Relaxed surfaces of TiAl5Ag2 (I4/mmm)

Miller indices refer to the conventional cell with roughly a = 4.0 Å, c = 16.1 Å. A slab's termination, or an adsorbate's site, needn't be the most stable one. Unless it was free, the lattice is the bulk crystal's, which may come from another functional.

A (114) slab (8 Ag, 20 Al and 4 Ti atoms), relaxed in r2SCAN:
32
Lattice="5.5525 0 0 2.7762 9.9927 0 0 0 21.8604" pbc="T T F"
Ag 2.776 0.722 7.325
Al 4.177 8.038 7.328
Al 6.928 8.038 7.328
Ag 5.552 0.446 7.405
Al 1.365 3.091 7.377
Al 4.188 3.091 7.377
Al 2.776 5.542 7.404
Ti 5.552 5.535 7.679
Al 1.393 1.421 9.682
Al 4.16 1.421 9.682
Ag 5.552 8.917 9.696
Al 5.552 3.864 9.791
Al 4.154 6.391 9.802
Al 6.951 6.391 9.802
Ag 2.776 8.865 9.795
Ti 2.776 3.906 9.859
Ti 5.552 2.195 12.001
Al 2.776 2.237 12.07
Ag 2.776 7.229 12.065
Al 4.154 9.703 12.058
Al 6.951 9.703 12.058
Al 1.384 4.681 12.178
Al 4.169 4.681 12.178
Ag 5.552 7.178 12.165
Ti 2.776 0.567 14.181
Al 5.552 0.56 14.456
Al 1.412 3.011 14.483
Al 4.141 3.011 14.483
Ag 5.552 5.38 14.535
Ag 2.776 5.656 14.455
Al 4.177 8.057 14.532
Al 6.928 8.057 14.532

A (114) slab with F added as an adsorbate (16 Ag, 40 Al, 1 F and 8 Ti atoms), relaxed in r2SCAN with the first 32 atoms held:
65
Lattice="2.7762 9.9927 0 -11.1049 0 0 0 0 21.8604" pbc="T T F"
Ag -8.329 0.722 6.075
Ag -2.776 0.722 6.075
Al -9.74 3.091 6.127
Al -6.917 3.091 6.127
Al -4.188 3.091 6.127
Al -1.365 3.091 6.127
Al -6.928 8.038 6.078
Al -4.177 8.038 6.078
Al -1.375 8.038 6.078
Al 1.375 8.038 6.078
Ag -5.552 0.446 6.155
Ag 0 0.446 6.155
Al -8.329 5.542 6.154
Al -2.776 5.542 6.154
Ti -5.552 5.535 6.429
Ti 0 5.535 6.429
Al -9.712 1.421 8.432
Al -6.945 1.421 8.432
Al -4.16 1.421 8.432
Al -1.393 1.421 8.432
Ag -5.552 8.917 8.446
Ag 0 8.917 8.446
Al -5.552 3.864 8.541
Al 0 3.864 8.541
Ag -8.329 8.865 8.545
Ag -2.776 8.865 8.545
Ti -8.329 3.906 8.609
Ti -2.776 3.906 8.609
Al -6.951 6.391 8.552
Al -4.154 6.391 8.552
Al -1.399 6.391 8.552
Al 1.399 6.391 8.552
Al -8.316 2.209 10.789
Ti -5.551 2.204 10.77
Al -2.787 2.223 10.786
Ti 0.002 2.18 10.785
Ag -8.327 7.188 10.807
Ag -2.778 7.221 10.819
Ag -0.001 7.287 10.801
Al -6.939 9.676 10.787
Al -4.147 9.696 10.808
Al -1.412 9.722 10.801
Al 1.401 9.705 10.779
Al -6.933 4.673 10.926
Al -4.17 4.682 10.924
Ag -5.551 7.171 10.916
Al -9.732 4.663 10.991
Al -1.372 4.677 10.984
Ti -8.323 0.54 12.916
Ti -2.776 0.56 12.901
Al 0.014 0.444 13.138
Al -5.558 0.57 13.22
Al -9.666 2.911 13.209
Al -1.432 2.929 13.201
Ag -8.326 5.597 13.189
Ag -2.787 5.622 13.184
Ag -0.007 5.831 13.218
Al -6.973 3.007 13.263
Al -4.13 3.018 13.258
Ag -5.555 5.375 13.312
Al -6.92 8.002 13.267
Al -4.179 8.046 13.274
Al -1.403 8.122 13.291
Al 1.396 8.085 13.289
F 0.001 3.348 14.338

A (114) slab with F added as an adsorbate (16 Ag, 40 Al, 1 F and 8 Ti atoms), relaxed in r2SCAN with the first 32 atoms held:
65
Lattice="2.7762 9.9927 0 -11.1049 0 0 0 0 21.8604" pbc="T T F"
Ag -8.329 0.722 6.075
Ag -2.776 0.722 6.075
Al -9.74 3.091 6.127
Al -6.917 3.091 6.127
Al -4.188 3.091 6.127
Al -1.365 3.091 6.127
Al -6.928 8.038 6.078
Al -4.177 8.038 6.078
Al -1.375 8.038 6.078
Al 1.375 8.038 6.078
Ag -5.552 0.446 6.155
Ag 0 0.446 6.155
Al -8.329 5.542 6.154
Al -2.776 5.542 6.154
Ti -5.552 5.535 6.429
Ti 0 5.535 6.429
Al -9.712 1.421 8.432
Al -6.945 1.421 8.432
Al -4.16 1.421 8.432
Al -1.393 1.421 8.432
Ag -5.552 8.917 8.446
Ag 0 8.917 8.446
Al -5.552 3.864 8.541
Al 0 3.864 8.541
Ag -8.329 8.865 8.545
Ag -2.776 8.865 8.545
Ti -8.329 3.906 8.609
Ti -2.776 3.906 8.609
Al -6.951 6.391 8.552
Al -4.154 6.391 8.552
Al -1.399 6.391 8.552
Al 1.399 6.391 8.552
Al -8.329 2.247 10.839
Ti -5.565 2.192 10.809
Al -2.774 2.238 10.821
Ti 0.013 2.207 10.759
Al -6.934 4.736 10.848
Ag -5.549 7.171 10.837
Ag -2.764 7.186 10.79
Ag -8.323 7.281 10.831
Al -6.912 9.724 10.831
Al -1.373 9.709 10.786
Al 1.421 9.721 10.812
Al -9.709 4.686 10.941
Al -4.176 4.669 10.94
Al -1.37 4.671 10.927
Ag 0.008 7.197 10.915
Al -4.126 9.692 10.903
Ti -2.749 0.564 12.931
Ti -8.298 0.623 13.047
Al -6.975 3.285 13.111
Al -5.454 0.496 13.222
Al 0.021 0.598 13.221
Al -4.162 3.016 13.224
Al -1.409 3.033 13.238
Ag -2.743 5.556 13.194
Ag -8.309 5.725 13.198
Al -4.146 7.906 13.175
Al -9.696 3.045 13.269
Ag 0.025 5.425 13.309
Ag -5.521 5.518 13.334
Al -1.388 8.043 13.262
Al -6.878 8.109 13.268
Al 1.391 8.085 13.295
F -6.773 0.751 14.452

A (114) slab with F added as an adsorbate (16 Ag, 40 Al, 1 F and 8 Ti atoms), relaxed in r2SCAN with the first 32 atoms held:
65
Lattice="2.7762 9.9927 0 -11.1049 0 0 0 0 21.8604" pbc="T T F"
Ag -8.329 0.722 6.075
Ag -2.776 0.722 6.075
Al -9.74 3.091 6.127
Al -6.917 3.091 6.127
Al -4.188 3.091 6.127
Al -1.365 3.091 6.127
Al -6.928 8.038 6.078
Al -4.177 8.038 6.078
Al -1.375 8.038 6.078
Al 1.375 8.038 6.078
Ag -5.552 0.446 6.155
Ag 0 0.446 6.155
Al -8.329 5.542 6.154
Al -2.776 5.542 6.154
Ti -5.552 5.535 6.429
Ti 0 5.535 6.429
Al -9.712 1.421 8.432
Al -6.945 1.421 8.432
Al -4.16 1.421 8.432
Al -1.393 1.421 8.432
Ag -5.552 8.917 8.446
Ag 0 8.917 8.446
Al -5.552 3.864 8.541
Al 0 3.864 8.541
Ag -8.329 8.865 8.545
Ag -2.776 8.865 8.545
Ti -8.329 3.906 8.609
Ti -2.776 3.906 8.609
Al -6.951 6.391 8.552
Al -4.154 6.391 8.552
Al -1.399 6.391 8.552
Al 1.399 6.391 8.552
Ti -5.546 2.19 10.745
Ti 0.007 2.185 10.748
Al -8.323 2.234 10.815
Al -2.77 2.243 10.815
Ag -8.347 7.22 10.816
Ag -2.789 7.214 10.798
Al -6.948 9.696 10.809
Al -4.143 9.691 10.811
Al -1.391 9.71 10.807
Al 1.395 9.693 10.811
Al -9.718 4.674 10.934
Al -6.932 4.674 10.927
Al -4.165 4.673 10.931
Al -1.379 4.684 10.94
Ag -5.562 7.182 10.901
Ag -0.025 7.209 10.943
Ti -8.316 0.563 12.927
Ti -2.764 0.574 12.932
Al -5.524 0.548 13.197
Al 0.01 0.558 13.196
Al -9.683 2.998 13.233
Al -6.949 3 13.229
Al -4.128 3.017 13.223
Al -1.403 3.012 13.237
Ag -8.316 5.66 13.205
Ag -2.755 5.699 13.186
Ag -5.538 5.373 13.266
Ag 0.013 5.37 13.257
Al -4.148 8.05 13.257
Al -6.918 8.056 13.284
Al 1.377 8.078 13.262
Al -1.357 8.123 13.94
F -1.353 7.99 15.606

A (114) slab (16 Ag, 40 Al and 8 Ti atoms), relaxed in r2SCAN with the first 32 atoms held:
64
Lattice="2.7762 9.9927 0 -11.1049 0 0 0 0 21.8604" pbc="T T F"
Ag -8.329 0.722 6.075
Ag -2.776 0.722 6.075
Al -9.74 3.091 6.127
Al -6.917 3.091 6.127
Al -4.188 3.091 6.127
Al -1.365 3.091 6.127
Al -6.928 8.038 6.078
Al -4.177 8.038 6.078
Al -1.375 8.038 6.078
Al 1.375 8.038 6.078
Ag -5.552 0.446 6.155
Ag 0 0.446 6.155
Al -8.329 5.542 6.154
Al -2.776 5.542 6.154
Ti -5.552 5.535 6.429
Ti 0 5.535 6.429
Al -9.712 1.421 8.432
Al -6.945 1.421 8.432
Al -4.16 1.421 8.432
Al -1.393 1.421 8.432
Ag -5.552 8.917 8.446
Ag 0 8.917 8.446
Al -5.552 3.864 8.541
Al 0 3.864 8.541
Ag -8.329 8.865 8.545
Ag -2.776 8.865 8.545
Ti -8.329 3.906 8.609
Ti -2.776 3.906 8.609
Al -6.951 6.391 8.552
Al -4.154 6.391 8.552
Al -1.399 6.391 8.552
Al 1.399 6.391 8.552
Al -8.328 2.241 10.819
Ti -5.55 2.193 10.751
Al -2.775 2.24 10.819
Ti 0.002 2.192 10.751
Ag -8.329 7.228 10.818
Ag -2.777 7.229 10.818
Al -6.95 9.704 10.81
Al -4.152 9.705 10.809
Al -1.398 9.704 10.81
Al 1.401 9.705 10.808
Al -9.721 4.679 10.931
Al -6.935 4.682 10.929
Al -4.168 4.68 10.93
Al -1.382 4.681 10.93
Ag -5.553 7.187 10.912
Ag 0 7.188 10.911
Ti -8.326 0.571 12.928
Ti -2.773 0.571 12.927
Al -5.551 0.562 13.205
Al 0.002 0.561 13.204
Al -9.693 3.013 13.237
Al -6.962 3.013 13.237
Al -4.139 3.011 13.236
Al -1.409 3.013 13.238
Ag -8.327 5.655 13.206
Ag -2.774 5.655 13.205
Ag -5.551 5.383 13.286
Ag 0.002 5.383 13.287
Al -6.926 8.058 13.281
Al -4.175 8.061 13.284
Al -1.374 8.058 13.282
Al 1.378 8.061 13.283
